Relaxed surfaces of PdSiSe3 (P4/mnc)

Miller indices refer to the conventional cell with roughly a = 7.1 Å, c = 19.2 Å. A slab's termination, or an adsorbate's site, needn't be the most stable one. Unless it was free, the lattice is the bulk crystal's, which may come from another functional.

A (110) slab with CO added as an adsorbate (1 C, 1 O, 16 Pd, 48 Se and 16 Si atoms), relaxed in r2SCAN+rVV10 with the first 42 atoms held:
82
Lattice="10.034 0 0 0 19.1105 0 0 0 24.314" pbc="T T F"
Se 7.806 1.623 6.61
Se 2.508 4.778 6.639
Se 7.245 7.932 6.61
Se 7.245 11.182 6.614
Se 2.508 14.333 6.644
Se 7.806 17.484 6.614
Pd 9.673 -0.001 7.257
Pd 5.378 9.556 7.257
Se 5.83 4.729 8.095
Se 9.221 4.826 8.095
Se 9.221 14.284 8.103
Se 5.83 14.381 8.103
Si 7.569 3.249 8.236
Si 7.482 6.306 8.236
Si 7.481 12.805 8.242
Si 7.57 15.861 8.242
Pd 7.188 0 8.368
Si 2.489 3.279 8.39
Si 2.528 6.276 8.39
Pd 7.863 9.555 8.368
Si 2.528 12.834 8.395
Si 2.489 15.832 8.395
Se 4.236 1.776 8.533
Se 0.781 7.78 8.533
Se 0.781 11.331 8.537
Se 4.236 17.334 8.537
Pd 2.541 0 8.675
Se 0.792 1.716 8.706
Se 4.225 7.839 8.706
Pd 2.476 9.555 8.675
Se 4.225 11.271 8.71
Se 0.792 17.395 8.71
Se 7.329 1.808 10.045
Se 7.722 7.747 10.045
Se 7.723 11.361 10.049
Se 7.328 17.305 10.049
Se 2.508 4.778 10.112
Se 2.508 14.333 10.117
Pd 5.017 1.923 10.905
Pd 0 7.632 10.905
Pd 0 11.478 10.909
Pd 5.017 17.187 10.909
Se 7.37 4.884 11.611
Se 2.678 1.796 11.803
Se 2.299 7.702 11.803
Se 2.31 11.32 11.754
Se 7.79 14.384 11.756
Se 2.695 17.281 11.756
Se 9.23 1.887 13.05
Se 5.802 7.891 13.064
Pd 7.596 9.562 13.131
Se 5.881 11.295 13.086
Pd 7.585 0.048 13.201
Se 5.848 1.778 13.232
Si 7.552 3.341 13.275
Se 9.257 7.752 13.271
Se 9.311 11.312 13.3
Se 5.912 17.337 13.264
Si 7.464 6.306 13.38
Si 7.594 12.842 13.441
Se 4.339 14.271 13.417
Pd 2.887 19.066 13.442
Pd 2.205 9.532 13.46
Si 2.631 12.759 13.54
Si 2.645 15.783 13.528
Si 7.657 15.848 13.506
Se 9.351 17.463 13.494
Si 2.472 3.194 13.648
Si 2.543 6.267 13.625
Se 4.2 4.694 13.733
Se 0.815 4.764 13.855
Se 0.956 14.283 13.865
Pd 4.705 9.571 14.54
Se 7.497 4.79 15.088
Se 2.84 7.925 15.214
Se 2.867 11.183 15.2
Se 7.55 14.312 15.217
Se 2.743 17.348 15.201
Pd 0.695 18.826 15.205
Se 2.581 1.521 15.303
C 9.331 0.785 15.921
O 8.563 1.367 16.526

A (110) slab with CO added as an adsorbate (1 C, 1 O, 16 Pd, 48 Se and 16 Si atoms), relaxed in r2SCAN+rVV10 with the first 42 atoms held:
82
Lattice="10.034 0 0 0 19.1105 0 0 0 24.314" pbc="T T F"
Se 7.806 1.623 6.61
Se 2.508 4.778 6.639
Se 7.245 7.932 6.61
Se 7.245 11.182 6.614
Se 2.508 14.333 6.644
Se 7.806 17.484 6.614
Pd 9.673 -0.001 7.257
Pd 5.378 9.556 7.257
Se 5.83 4.729 8.095
Se 9.221 4.826 8.095
Se 9.221 14.284 8.103
Se 5.83 14.381 8.103
Si 7.569 3.249 8.236
Si 7.482 6.306 8.236
Si 7.481 12.805 8.242
Si 7.57 15.861 8.242
Pd 7.188 0 8.368
Si 2.489 3.279 8.39
Si 2.528 6.276 8.39
Pd 7.863 9.555 8.368
Si 2.528 12.834 8.395
Si 2.489 15.832 8.395
Se 4.236 1.776 8.533
Se 0.781 7.78 8.533
Se 0.781 11.331 8.537
Se 4.236 17.334 8.537
Pd 2.541 0 8.675
Se 0.792 1.716 8.706
Se 4.225 7.839 8.706
Pd 2.476 9.555 8.675
Se 4.225 11.271 8.71
Se 0.792 17.395 8.71
Se 7.329 1.808 10.045
Se 7.722 7.747 10.045
Se 7.723 11.361 10.049
Se 7.328 17.305 10.049
Se 2.508 4.778 10.112
Se 2.508 14.333 10.117
Pd 5.017 1.923 10.905
Pd 0 7.632 10.905
Pd 0 11.478 10.909
Pd 5.017 17.187 10.909
Se 7.584 4.774 11.688
Se 7.606 14.339 11.696
Se 2.693 1.809 11.767
Se 2.315 7.755 11.759
Se 2.314 11.358 11.762
Se 2.695 17.296 11.776
Pd 7.529 0 13.115
Se 9.283 1.71 13.099
Se 5.84 7.833 13.098
Pd 7.583 9.555 13.146
Se 5.843 11.278 13.098
Se 9.285 17.405 13.129
Se 5.824 1.771 13.265
Se 9.275 7.778 13.284
Se 9.277 11.329 13.289
Se 5.827 17.337 13.269
Si 7.578 3.266 13.401
Si 7.535 6.268 13.417
Pd 2.2 9.555 13.445
Si 7.54 12.843 13.423
Si 7.582 15.845 13.412
Pd 2.733 -0.001 13.458
Si 2.507 3.259 13.57
Se 4.245 4.746 13.644
Si 2.584 6.313 13.561
Si 2.589 12.796 13.565
Se 4.257 14.354 13.63
Si 2.526 15.85 13.586
Se 0.853 4.833 13.751
Se 0.867 14.28 13.779
Pd 4.694 9.556 14.547
Pd 0.267 0.023 14.769
Se 2.281 1.656 15.209
Se 7.547 4.757 15.159
Se 2.835 7.929 15.194
Se 2.838 11.179 15.197
Se 7.547 14.351 15.167
Se 2.314 17.454 15.215
C 9.126 0.063 16.474
O 8.131 0.208 17.006

A (110) slab (16 Pd, 48 Se and 16 Si atoms), relaxed in r2SCAN+rVV10 with the first 42 atoms held:
80
Lattice="10.034 0 0 0 19.1105 0 0 0 24.314" pbc="T T F"
Se 7.806 1.623 6.61
Se 2.508 4.778 6.639
Se 7.245 7.932 6.61
Se 7.245 11.182 6.614
Se 2.508 14.333 6.644
Se 7.806 17.484 6.614
Pd 9.673 -0.001 7.257
Pd 5.378 9.556 7.257
Se 5.83 4.729 8.095
Se 9.221 4.826 8.095
Se 9.221 14.284 8.103
Se 5.83 14.381 8.103
Si 7.569 3.249 8.236
Si 7.482 6.306 8.236
Si 7.481 12.805 8.242
Si 7.57 15.861 8.242
Pd 7.188 0 8.368
Si 2.489 3.279 8.39
Si 2.528 6.276 8.39
Pd 7.863 9.555 8.368
Si 2.528 12.834 8.395
Si 2.489 15.832 8.395
Se 4.236 1.776 8.533
Se 0.781 7.78 8.533
Se 0.781 11.331 8.537
Se 4.236 17.334 8.537
Pd 2.541 0 8.675
Se 0.792 1.716 8.706
Se 4.225 7.839 8.706
Pd 2.476 9.555 8.675
Se 4.225 11.271 8.71
Se 0.792 17.395 8.71
Se 7.329 1.808 10.045
Se 7.722 7.747 10.045
Se 7.723 11.361 10.049
Se 7.328 17.305 10.049
Se 2.508 4.778 10.112
Se 2.508 14.333 10.117
Pd 5.017 1.923 10.905
Pd 0 7.632 10.905
Pd 0 11.478 10.909
Pd 5.017 17.187 10.909
Se 7.532 4.778 11.694
Se 7.534 14.333 11.7
Se 2.704 1.805 11.762
Se 2.312 7.75 11.763
Se 2.313 11.364 11.767
Se 2.705 17.303 11.767
Pd 7.496 0 13.138
Se 9.243 1.717 13.099
Se 5.809 7.839 13.101
Pd 7.556 9.556 13.14
Se 5.809 11.275 13.108
Se 9.246 17.395 13.102
Se 5.8 1.775 13.276
Se 9.251 7.781 13.277
Se 9.254 11.329 13.283
Se 5.802 17.334 13.281
Pd 2.844 0.001 13.443
Si 7.547 3.278 13.416
Si 7.507 6.276 13.417
Pd 2.177 9.556 13.444
Si 7.509 12.835 13.423
Si 7.55 15.832 13.422
Si 2.464 3.251 13.568
Si 2.559 6.306 13.569
Si 2.557 12.805 13.575
Si 2.466 15.862 13.577
Se 4.207 4.727 13.696
Se 0.816 4.831 13.718
Se 0.817 14.283 13.725
Se 4.207 14.383 13.709
Pd 0.359 0.003 14.553
Pd 4.662 9.555 14.556
Se 2.226 1.629 15.197
Se 7.525 4.777 15.168
Se 2.796 7.928 15.198
Se 2.795 11.179 15.201
Se 7.529 14.333 15.173
Se 2.228 17.489 15.202

A (110) slab (16 Pd, 48 Se and 16 Si atoms), relaxed in HSE06+D4 with the first 42 atoms held:
80
Lattice="10.034 0 0 0 19.1105 0 0 0 24.314" pbc="T T F"
Se 7.806 1.623 6.61
Se 2.508 4.778 6.639
Se 7.245 7.932 6.61
Se 7.245 11.182 6.614
Se 2.508 14.333 6.644
Se 7.806 17.484 6.614
Pd 9.673 -0.001 7.257
Pd 5.378 9.556 7.257
Se 5.83 4.729 8.095
Se 9.221 4.826 8.095
Se 9.221 14.284 8.103
Se 5.83 14.381 8.103
Si 7.569 3.249 8.236
Si 7.482 6.306 8.236
Si 7.481 12.805 8.242
Si 7.57 15.861 8.242
Pd 7.188 0 8.368
Si 2.489 3.279 8.39
Si 2.528 6.276 8.39
Pd 7.863 9.555 8.368
Si 2.528 12.834 8.395
Si 2.489 15.832 8.395
Se 4.236 1.776 8.533
Se 0.781 7.78 8.533
Se 0.781 11.331 8.537
Se 4.236 17.334 8.537
Pd 2.541 0 8.675
Se 0.792 1.716 8.706
Se 4.225 7.839 8.706
Pd 2.476 9.555 8.675
Se 4.225 11.271 8.71
Se 0.792 17.395 8.71
Se 7.329 1.808 10.045
Se 7.722 7.747 10.045
Se 7.723 11.361 10.049
Se 7.328 17.305 10.049
Se 2.508 4.778 10.112
Se 2.508 14.333 10.117
Pd 5.017 1.923 10.905
Pd 0 7.632 10.905
Pd 0 11.478 10.909
Pd 5.017 17.187 10.909
Se 2.714 1.82 11.731
Se 7.525 4.778 11.657
Se 2.303 7.735 11.731
Se 2.303 11.378 11.735
Se 7.525 14.333 11.662
Se 2.714 17.288 11.735
Pd 7.445 0 13.12
Se 9.219 1.697 13.08
Se 5.832 7.858 13.08
Pd 7.606 9.555 13.12
Se 5.832 11.253 13.084
Se 9.219 17.413 13.084
Se 5.781 1.811 13.255
Se 9.27 7.744 13.255
Se 9.27 11.366 13.26
Se 5.781 17.3 13.26
Pd 2.851 0 13.382
Si 7.546 3.283 13.372
Si 7.505 6.272 13.372
Pd 2.166 9.555 13.382
Si 7.505 12.839 13.377
Si 7.546 15.827 13.377
Si 2.476 3.251 13.527
Si 2.541 6.304 13.527
Si 2.541 12.806 13.533
Si 2.476 15.86 13.533
Se 4.198 4.744 13.662
Se 0.819 4.812 13.662
Se 0.819 14.299 13.67
Se 4.198 14.367 13.67
Pd 0.376 0.001 14.534
Pd 4.641 9.554 14.534
Se 2.252 1.608 15.134
Se 7.525 4.778 15.112
Se 2.765 7.947 15.134
Se 2.765 11.16 15.137
Se 7.525 14.333 15.118
Se 2.252 17.505 15.137

A (110) slab with CO added as an adsorbate (1 C, 1 O, 16 Pd, 48 Se and 16 Si atoms), relaxed in HSE06+D4 with the first 42 atoms held:
82
Lattice="10.034 0 0 0 19.1105 0 0 0 24.314" pbc="T T F"
Se 7.806 1.623 6.61
Se 2.508 4.778 6.639
Se 7.245 7.932 6.61
Se 7.245 11.182 6.614
Se 2.508 14.333 6.644
Se 7.806 17.484 6.614
Pd 9.673 -0.001 7.257
Pd 5.378 9.556 7.257
Se 5.83 4.729 8.095
Se 9.221 4.826 8.095
Se 9.221 14.284 8.103
Se 5.83 14.381 8.103
Si 7.569 3.249 8.236
Si 7.482 6.306 8.236
Si 7.481 12.805 8.242
Si 7.57 15.861 8.242
Pd 7.188 0 8.368
Si 2.489 3.279 8.39
Si 2.528 6.276 8.39
Pd 7.863 9.555 8.368
Si 2.528 12.834 8.395
Si 2.489 15.832 8.395
Se 4.236 1.776 8.533
Se 0.781 7.78 8.533
Se 0.781 11.331 8.537
Se 4.236 17.334 8.537
Pd 2.541 0 8.675
Se 0.792 1.716 8.706
Se 4.225 7.839 8.706
Pd 2.476 9.555 8.675
Se 4.225 11.271 8.71
Se 0.792 17.395 8.71
Se 7.329 1.808 10.045
Se 7.722 7.747 10.045
Se 7.723 11.361 10.049
Se 7.328 17.305 10.049
Se 2.508 4.778 10.112
Se 2.508 14.333 10.117
Pd 5.017 1.923 10.905
Pd 0 7.632 10.905
Pd 0 11.478 10.909
Pd 5.017 17.187 10.909
Se 7.312 4.895 11.558
Se 2.3 11.336 11.718
Se 7.751 14.396 11.704
Se 2.706 17.267 11.712
Se 2.69 1.807 11.766
Se 2.29 7.687 11.765
Se 9.206 1.898 12.973
Se 5.819 7.926 13.041
Pd 7.64 9.576 13.113
Se 5.898 11.29 13.071
Pd 7.568 0.065 13.153
Se 5.839 1.79 13.207
Si 7.532 3.349 13.203
Se 9.263 7.719 13.242
Se 5.905 17.345 13.238
Si 7.449 6.305 13.322
Se 9.32 11.364 13.275
Pd 2.179 9.531 13.39
Si 7.584 12.867 13.39
Se 4.328 14.255 13.412
Si 7.655 15.872 13.439
Se 9.339 17.482 13.419
Pd 2.886 19.064 13.369
Si 2.609 12.761 13.497
Si 2.646 15.776 13.467
Si 2.464 3.189 13.601
Si 2.52 6.261 13.576
Se 4.176 4.698 13.71
Se 0.803 4.746 13.781
Se 0.945 14.298 13.768
Pd 4.663 9.576 14.51
Se 7.49 4.788 15.014
Se 2.8 7.944 15.143
Se 2.808 11.16 15.134
Se 7.559 14.344 15.148
Se 2.719 17.365 15.115
Pd 0.69 18.815 15.142
Se 2.563 1.493 15.235
C 9.342 0.847 15.795
O 8.602 1.445 16.403

A (110) slab with CO added as an adsorbate (1 C, 1 O, 16 Pd, 48 Se and 16 Si atoms), relaxed in HSE06+D4 with the first 42 atoms held:
82
Lattice="10.034 0 0 0 19.1105 0 0 0 24.314" pbc="T T F"
Se 7.806 1.623 6.61
Se 2.508 4.778 6.639
Se 7.245 7.932 6.61
Se 7.245 11.182 6.614
Se 2.508 14.333 6.644
Se 7.806 17.484 6.614
Pd 9.673 -0.001 7.257
Pd 5.378 9.556 7.257
Se 5.83 4.729 8.095
Se 9.221 4.826 8.095
Se 9.221 14.284 8.103
Se 5.83 14.381 8.103
Si 7.569 3.249 8.236
Si 7.482 6.306 8.236
Si 7.481 12.805 8.242
Si 7.57 15.861 8.242
Pd 7.188 0 8.368
Si 2.489 3.279 8.39
Si 2.528 6.276 8.39
Pd 7.863 9.555 8.368
Si 2.528 12.834 8.395
Si 2.489 15.832 8.395
Se 4.236 1.776 8.533
Se 0.781 7.78 8.533
Se 0.781 11.331 8.537
Se 4.236 17.334 8.537
Pd 2.541 0 8.675
Se 0.792 1.716 8.706
Se 4.225 7.839 8.706
Pd 2.476 9.555 8.675
Se 4.225 11.271 8.71
Se 0.792 17.395 8.71
Se 7.329 1.808 10.045
Se 7.722 7.747 10.045
Se 7.723 11.361 10.049
Se 7.328 17.305 10.049
Se 2.508 4.778 10.112
Se 2.508 14.333 10.117
Pd 5.017 1.923 10.905
Pd 0 7.632 10.905
Pd 0 11.478 10.909
Pd 5.017 17.187 10.909
Se 7.568 4.778 11.648
Se 2.706 1.825 11.732
Se 2.304 7.739 11.727
Se 2.305 11.372 11.729
Se 7.567 14.332 11.651
Se 2.706 17.286 11.735
Pd 7.472 0.001 13.092
Se 9.255 1.697 13.08
Se 5.855 7.852 13.083
Pd 7.627 9.556 13.122
Se 5.855 11.26 13.084
Se 9.254 17.415 13.082
Se 5.801 1.811 13.246
Se 5.802 17.3 13.25
Se 9.289 7.743 13.259
Se 9.289 11.369 13.263
Pd 2.762 0.001 13.388
Si 7.572 3.277 13.358
Si 7.528 6.266 13.371
Pd 2.184 9.555 13.382
Si 7.528 12.846 13.375
Si 7.574 15.834 13.359
Si 2.509 3.26 13.526
Si 2.564 6.309 13.52
Si 2.567 12.802 13.521
Si 2.514 15.851 13.529
Se 4.231 4.758 13.616
Se 4.234 14.352 13.619
Se 0.848 4.817 13.688
Se 0.851 14.295 13.689
Pd 4.662 9.556 14.529
Pd 0.311 0.004 14.695
Se 2.297 1.634 15.139
Se 7.546 4.763 15.108
Se 2.794 7.947 15.13
Se 2.794 11.163 15.131
Se 7.548 14.35 15.111
Se 2.302 17.478 15.14
C 9.133 0.013 16.463
O 8.136 0.076 16.984
